Relaxed structures: P6422 TaSi2(0001) on Fm-3m Al(100)

6 cells of TaSi2(0001) on 15 of Al(100), with [1-100] along [011]; the film is strained by +2.2% and −1.7% in the plane and +0.1% along its normal. The learned potential PET-MAD placed the film on the substrate, for up to three pairs of terminations. DFT then relaxed up to 6 Å on each side of the interface, with the rest of the substrate held and the rest of the film rigid, and the same atoms of each slab alone.

The interface (90 Al, 72 Si and 36 Ta atoms), relaxed in r2SCAN+rVV10:
198
Lattice="8.4381 0 0 0 14.0635 0 0 0 38.4" pbc="T T F"
Al 1.404 1.403 7.588
Al 4.217 1.403 7.588
Al 7.029 1.403 7.588
Al 1.404 4.216 7.588
Al 4.217 4.216 7.588
Al 7.029 4.216 7.588
Al 1.404 7.028 7.588
Al 4.217 7.028 7.588
Al 7.029 7.028 7.588
Al 1.404 9.841 7.588
Al 4.217 9.841 7.588
Al 7.029 9.841 7.588
Al 1.404 12.654 7.588
Al 4.217 12.654 7.588
Al 7.029 12.654 7.588
Al 2.81 2.811 9.617
Al 5.623 2.811 9.617
Al 8.435 2.811 9.617
Al 2.81 5.624 9.617
Al 5.623 5.624 9.617
Al 8.435 5.624 9.617
Al 2.81 8.436 9.617
Al 5.623 8.436 9.617
Al 8.435 8.436 9.617
Al 2.81 11.249 9.617
Al 5.623 11.249 9.617
Al 8.435 11.249 9.617
Al 2.81 14.062 9.617
Al 5.623 14.062 9.617
Al 8.435 14.062 9.617
Al 1.406 1.406 11.631
Al 4.219 1.406 11.631
Al 7.031 1.406 11.631
Al 1.406 4.219 11.631
Al 4.219 4.219 11.631
Al 7.031 4.219 11.631
Al 1.406 7.032 11.631
Al 4.219 7.032 11.631
Al 7.031 7.032 11.631
Al 1.406 9.844 11.631
Al 4.219 9.844 11.631
Al 7.031 9.844 11.631
Al 1.406 12.657 11.631
Al 4.219 12.657 11.631
Al 7.031 12.657 11.631
Al 0.014 0.002 13.594
Al 2.834 0.001 13.576
Al 5.638 -0.001 13.607
Al 2.799 2.812 13.595
Al 5.612 2.814 13.607
Al 8.416 2.813 13.576
Al 2.827 5.639 13.595
Al 5.604 5.621 13.616
Al 8.422 5.647 13.594
Al 2.812 8.437 13.607
Al 5.624 8.439 13.608
Al 8.437 8.44 13.606
Al 2.827 11.23 13.594
Al 8.422 11.238 13.594
Al 5.645 11.256 13.615
Al 1.392 4.222 15.452
Al 1.42 12.656 15.451
Al 1.406 1.408 15.564
Al 4.191 1.399 15.552
Al 7.06 1.415 15.55
Al 4.184 4.192 15.614
Al 7.018 4.251 15.587
Al 1.348 7.029 15.586
Al 4.187 7.026 15.62
Al 6.969 7.067 15.554
Al 4.277 9.813 15.554
Al 1.46 9.851 15.586
Al 7.06 9.854 15.62
Al 4.231 12.628 15.585
Al 7.066 12.687 15.611
Al 2.515 5.463 17.503
Al 0.002 8.442 17.522
Al 2.804 8.441 17.521
Al 0.294 11.42 17.506
Al 0.484 2.959 17.594
Al 8.095 5.724 17.592
Al 3.154 11.16 17.594
Al 2.312 13.92 17.597
Al 5.055 0.009 17.664
Al 6.179 2.8 17.66
Al 5.25 5.65 17.718
Al 5.997 11.236 17.715
Al 5.621 8.442 17.792
Al 7.819 0.184 17.866
Al 3.414 2.633 17.864
Si 0.715 4.918 19.785
Si 6.384 4.855 19.84
Si 2.099 7.24 19.77
Si 0.698 9.642 19.771
Si 2.082 11.964 19.785
Si 4.853 12.026 19.838
Si 6.293 0.214 19.892
Si 0.803 0.283 19.877
Ta 3.514 0.272 19.949
Si 1.995 2.536 19.877
Ta 7.721 2.546 19.948
Si 4.942 2.606 19.89
Ta 3.529 4.892 19.912
Si 4.789 7.219 19.853
Ta 7.699 7.266 19.872
Ta 3.536 9.617 19.874
Si 6.447 9.665 19.853
Ta 7.707 11.991 19.913
Si 0.066 6.108 22.039
Si 2.726 6.096 22.045
Ta 1.399 8.441 22.035
Si 4.289 8.449 22.049
Si 6.947 8.434 22.049
Si 0.072 10.787 22.046
Si 2.731 10.776 22.039
Si 0.065 1.407 22.096
Si 2.732 1.413 22.096
Ta 5.617 1.41 22.091
Si 6.957 3.745 22.087
Ta 1.396 3.763 22.075
Si 4.288 3.766 22.084
Ta 5.635 6.098 22.057
Ta 5.601 10.785 22.056
Ta 1.401 13.119 22.075
Si 4.279 13.137 22.087
Si 6.948 13.117 22.084
Si 0.743 7.226 24.244
Si 2.055 9.658 24.243
Si 4.958 0.182 24.268
Ta 7.727 0.234 24.282
Si 2.055 0.285 24.264
Si 0.743 2.535 24.265
Ta 3.508 2.586 24.282
Si 6.278 2.638 24.267
Si 4.961 4.883 24.258
Ta 7.73 4.933 24.271
Si 2.06 4.986 24.254
Ta 3.507 7.272 24.264
Si 6.276 7.324 24.251
Si 4.96 9.56 24.253
Ta 7.727 9.611 24.264
Si 0.738 11.898 24.256
Ta 3.505 11.95 24.271
Si 6.275 12 24.257
Ta 3.507 0.237 26.426
Si 6.291 0.193 26.441
Si 0.729 0.286 26.438
Si 2.072 2.537 26.441
Si 4.948 2.63 26.438
Ta 7.726 2.581 26.426
Ta 3.507 4.925 26.426
Si 6.291 4.881 26.441
Si 0.729 4.974 26.438
Si 2.072 7.225 26.441
Si 4.948 7.317 26.438
Ta 7.726 7.269 26.426
Ta 3.507 9.613 26.426
Si 6.291 9.569 26.441
Si 0.729 9.662 26.438
Si 2.072 11.912 26.441
Si 4.948 12.005 26.438
Ta 7.726 11.957 26.426
Si 0.067 1.413 28.603
Si 2.732 1.407 28.608
Ta 5.617 1.409 28.607
Ta 1.398 3.753 28.607
Si 4.286 3.757 28.603
Si 6.951 3.751 28.608
Si 0.067 6.101 28.603
Si 2.732 6.095 28.608
Ta 5.617 6.097 28.607
Ta 1.398 8.441 28.607
Si 4.286 8.445 28.603
Si 6.951 8.439 28.608
Si 0.067 10.789 28.603
Si 2.732 10.783 28.608
Ta 5.617 10.785 28.607
Ta 1.398 13.129 28.607
Si 4.286 13.133 28.603
Si 6.951 13.127 28.608
Ta 7.731 0.239 30.706
Ta 3.512 2.583 30.706
Ta 7.731 4.926 30.706
Ta 3.512 7.27 30.706
Ta 7.731 9.614 30.706
Ta 3.512 11.958 30.706
Si 4.9 0.211 30.81
Si 2.125 0.264 30.81
Si 0.681 2.555 30.81
Si 6.344 2.608 30.81
Si 4.9 4.899 30.81
Si 2.125 4.952 30.81
Si 0.681 7.243 30.81
Si 6.344 7.296 30.81
Si 2.125 9.64 30.81
Si 4.9 9.587 30.81
Si 0.681 11.931 30.81
Si 6.344 11.984 30.81

The strained slab of P6422 TaSi2(0001) alone (72 Si and 36 Ta atoms), relaxed in r2SCAN+rVV10:
108
Lattice="8.4381 0 0 0 14.0635 0 0 0 24" pbc="T T F"
Si 0.766 0.189 6.399
Si 6.247 0.289 6.399
Si 4.994 2.532 6.396
Si 2.023 2.632 6.398
Si 0.773 4.879 6.397
Si 6.245 4.976 6.398
Si 4.983 7.224 6.4
Si 2.033 7.317 6.4
Si 0.771 9.568 6.397
Si 6.247 9.66 6.399
Si 4.984 11.912 6.4
Si 2.02 12.007 6.395
Ta 3.505 0.24 6.61
Ta 7.727 2.584 6.609
Ta 3.51 4.926 6.609
Ta 7.728 7.271 6.61
Ta 3.507 9.616 6.609
Ta 7.723 11.959 6.609
Si 0.072 1.407 8.698
Si 2.722 1.416 8.698
Ta 5.615 1.411 8.722
Ta 1.397 3.755 8.722
Si 4.292 3.75 8.698
Si 6.941 3.76 8.697
Si 0.073 6.094 8.698
Si 2.723 6.103 8.697
Ta 5.617 6.099 8.721
Ta 1.396 8.443 8.72
Si 4.292 8.439 8.697
Si 6.941 8.448 8.697
Si 0.072 10.783 8.696
Si 2.72 10.792 8.697
Ta 5.615 10.787 8.721
Ta 1.397 13.131 8.721
Si 4.29 13.126 8.697
Si 6.94 13.135 8.697
Si 4.944 0.186 10.898
Ta 7.726 0.239 10.921
Si 2.069 0.293 10.897
Si 0.725 2.53 10.898
Ta 3.506 2.583 10.921
Si 6.288 2.636 10.897
Si 4.945 4.874 10.898
Ta 7.726 4.927 10.921
Si 2.069 4.981 10.897
Si 0.726 7.218 10.898
Ta 3.506 7.271 10.921
Si 6.288 7.324 10.897
Si 4.944 9.562 10.898
Ta 7.726 9.615 10.921
Si 2.069 9.668 10.896
Si 0.725 11.905 10.898
Ta 3.506 11.959 10.921
Si 6.288 12.012 10.897
Ta 3.506 0.238 13.076
Si 6.289 0.194 13.091
Si 0.727 0.287 13.088
Si 2.07 2.538 13.091
Si 4.946 2.631 13.088
Ta 7.724 2.582 13.076
Ta 3.506 4.926 13.076
Si 6.289 4.882 13.091
Si 0.727 4.975 13.088
Si 2.07 7.226 13.091
Si 4.946 7.319 13.088
Ta 7.724 7.27 13.076
Ta 3.506 9.614 13.076
Si 6.289 9.57 13.091
Si 0.727 9.663 13.088
Si 2.07 11.914 13.091
Si 4.946 12.007 13.088
Ta 7.724 11.958 13.076
Si 0.065 1.414 15.253
Si 2.73 1.409 15.258
Ta 5.616 1.411 15.257
Ta 1.397 3.754 15.257
Si 4.284 3.758 15.253
Si 6.949 3.753 15.258
Si 0.065 6.102 15.253
Si 2.73 6.097 15.258
Ta 5.616 6.098 15.257
Ta 1.397 8.442 15.257
Si 4.284 8.446 15.253
Si 6.949 8.44 15.258
Si 0.065 10.79 15.253
Si 2.73 10.784 15.258
Ta 5.616 10.786 15.257
Ta 1.397 13.13 15.257
Si 4.284 13.134 15.253
Si 6.949 13.128 15.258
Ta 7.73 0.24 17.356
Ta 3.511 2.584 17.356
Ta 7.73 4.928 17.356
Ta 3.511 7.272 17.356
Ta 7.73 9.616 17.356
Ta 3.511 11.96 17.356
Si 4.898 0.212 17.46
Si 2.124 0.266 17.46
Si 0.679 2.556 17.46
Si 6.343 2.61 17.46
Si 4.898 4.9 17.46
Si 2.124 4.953 17.46
Si 0.679 7.244 17.46
Si 6.343 7.297 17.46
Si 2.124 9.641 17.46
Si 4.898 9.588 17.46
Si 0.679 11.932 17.46
Si 6.343 11.985 17.46
